Relaxed structures: I-42m Cu2CdSiTe4(001) on Fm-3m LiF(100)

1 cell of Cu2CdSiTe4(001) on 5 of LiF(100), with [100] along [01-3]; the film is strained by +2.5% and +2.5% in the plane and −3.4% along its normal. The learned potential PET-MAD placed the film on the substrate, for up to three pairs of terminations. DFT then relaxed up to 6 Å on each side of the interface, with the rest of the substrate held and the rest of the film rigid, and the same atoms of each slab alone.

The interface (4 Cd, 8 Cu, 45 F, 45 Li, 4 Si and 16 Te atoms), relaxed in r2SCAN+rVV10:
122
Lattice="2.8046 5.6093 0 -5.6093 2.8046 0 0 0 53.76" pbc="T T F"
F -1.398 1.402 7.297
F -4.202 4.207 7.297
F -1.398 4.207 7.297
F 1.407 4.207 7.297
F -1.398 7.011 7.297
Li -2.803 2.803 7.38
Li 0.001 2.803 7.38
Li -2.803 5.607 7.38
Li 0.001 5.607 7.38
Li -2.803 8.412 7.38
Li -1.398 1.404 9.313
F -5.607 2.804 9.324
F -2.802 2.804 9.324
F 0.003 2.804 9.324
Li -4.203 4.209 9.313
Li -1.398 4.209 9.313
Li 1.407 4.209 9.313
F -2.802 5.609 9.324
F 0.003 5.609 9.324
Li -1.398 7.013 9.313
Li 0 0 11.313
F -1.402 1.402 11.313
Li -2.805 2.805 11.313
Li 0 2.805 11.313
F -4.207 4.207 11.313
F -1.402 4.207 11.313
F 1.402 4.207 11.313
Li -2.805 5.609 11.313
Li 0 5.609 11.313
F -1.402 7.012 11.313
F 0 0 13.296
Li -1.402 1.402 13.296
F -2.805 2.805 13.296
F 0 2.805 13.296
Li -4.207 4.207 13.296
Li -1.402 4.207 13.296
Li 1.402 4.207 13.296
F -2.805 5.609 13.296
F 0 5.609 13.296
Li -1.402 7.012 13.296
Li 0 0 15.279
F -1.402 1.402 15.279
Li -2.805 2.805 15.279
Li 0 2.805 15.279
F -4.207 4.207 15.279
F -1.402 4.207 15.279
F 1.402 4.207 15.279
Li -2.805 5.609 15.279
Li 0 5.609 15.279
F -1.402 7.012 15.279
F 0 0 17.262
Li -1.402 1.402 17.262
F -2.805 2.805 17.262
F 0 2.805 17.262
Li -4.207 4.207 17.262
Li -1.402 4.207 17.262
Li 1.402 4.207 17.262
F -2.805 5.609 17.262
F 0 5.609 17.262
Li -1.402 7.012 17.262
Li -0.003 0.001 19.248
Li -2.805 2.804 19.249
Li -0.003 2.806 19.249
F -4.207 4.208 19.248
Li -2.805 5.61 19.248
F -1.403 1.404 19.253
F -1.402 4.206 19.252
F 1.401 4.208 19.251
Li -0.002 5.609 19.251
F -1.402 7.012 19.251
F -5.603 2.811 21.233
F -2.811 2.811 21.243
F 0.004 2.801 21.243
Li -4.209 4.207 21.23
Li 1.395 4.207 21.244
F -2.813 5.605 21.233
F -0.001 5.61 21.236
Li -1.4 7.013 21.244
Li -1.406 1.405 21.251
Li -1.404 4.206 21.25
F -1.394 1.396 23.229
Li -2.786 2.794 23.223
Li -0.022 2.816 23.221
F -1.414 4.215 23.229
F 1.415 4.212 23.226
Li -2.793 5.616 23.174
Li -0.002 5.61 23.212
Li 2.789 5.604 23.173
F -1.418 7.009 23.226
F -4.209 4.209 23.32
Cu -4.216 4.215 25.925
Te -3.232 2.017 26.313
Te 0.411 3.609 26.312
Cd -2.813 7.021 27.825
Si -1.411 2.814 27.915
Te -0.76 0.875 29.44
Te -2.066 4.752 29.441
Cu -4.22 4.217 30.738
Cu -0.012 5.62 30.739
Te -3.694 2.057 32.036
Te 0.876 3.577 32.033
Cd -1.408 2.809 33.585
Si -2.811 7.02 33.585
Te -0.651 0.526 35.139
Te -2.173 5.094 35.134
Cu -4.219 4.218 36.432
Cu -0.013 5.619 36.431
Te -3.331 2.175 37.726
Te 0.513 3.459 37.728
Si -1.409 2.813 39.278
Cd -2.81 7.016 39.278
Te -0.771 0.887 40.827
Te -2.054 4.733 40.831
Cu -4.22 4.217 42.124
Cu -0.012 5.62 42.124
Te -3.682 2.048 43.413
Te 0.864 3.587 43.413
Cd -1.409 2.812 45.025
Si -2.811 7.019 44.952
Te -0.434 0.545 46.541
Te -2.366 5.087 46.544
Cu 0.001 5.624 46.512

The strained slab of I-42m Cu2CdSiTe4(001) alone (4 Cd, 8 Cu, 4 Si and 16 Te atoms), relaxed in r2SCAN+rVV10:
32
Lattice="2.8046 5.6093 0 -5.6093 2.8046 0 0 0 33.6" pbc="T T F"
Te -3.232 2.01 6.664
Te 0.405 3.624 6.664
Cu -4.219 4.219 6.658
Cd -2.815 7.023 8.199
Si -1.413 2.817 8.268
Te -0.762 0.884 9.812
Te -2.071 4.747 9.813
Cu -4.223 4.218 11.107
Cu -0.015 5.621 11.108
Te -3.697 2.058 12.404
Te 0.873 3.578 12.402
Cd -1.411 2.81 13.954
Si -2.814 7.021 13.954
Te -0.654 0.527 15.507
Te -2.176 5.095 15.503
Cu -4.222 4.219 16.8
Cu -0.016 5.62 16.799
Te -3.334 2.175 18.095
Te 0.51 3.46 18.097
Si -1.412 2.813 19.646
Cd -2.813 7.017 19.646
Te -0.774 0.888 21.195
Te -2.057 4.734 21.2
Cu -4.223 4.218 22.492
Cu -0.015 5.621 22.493
Te -3.685 2.049 23.782
Te 0.86 3.587 23.781
Si -2.814 7.02 25.321
Cd -1.413 2.812 25.393
Te -0.437 0.546 26.91
Te -2.369 5.088 26.912
Cu -0.002 5.625 26.88
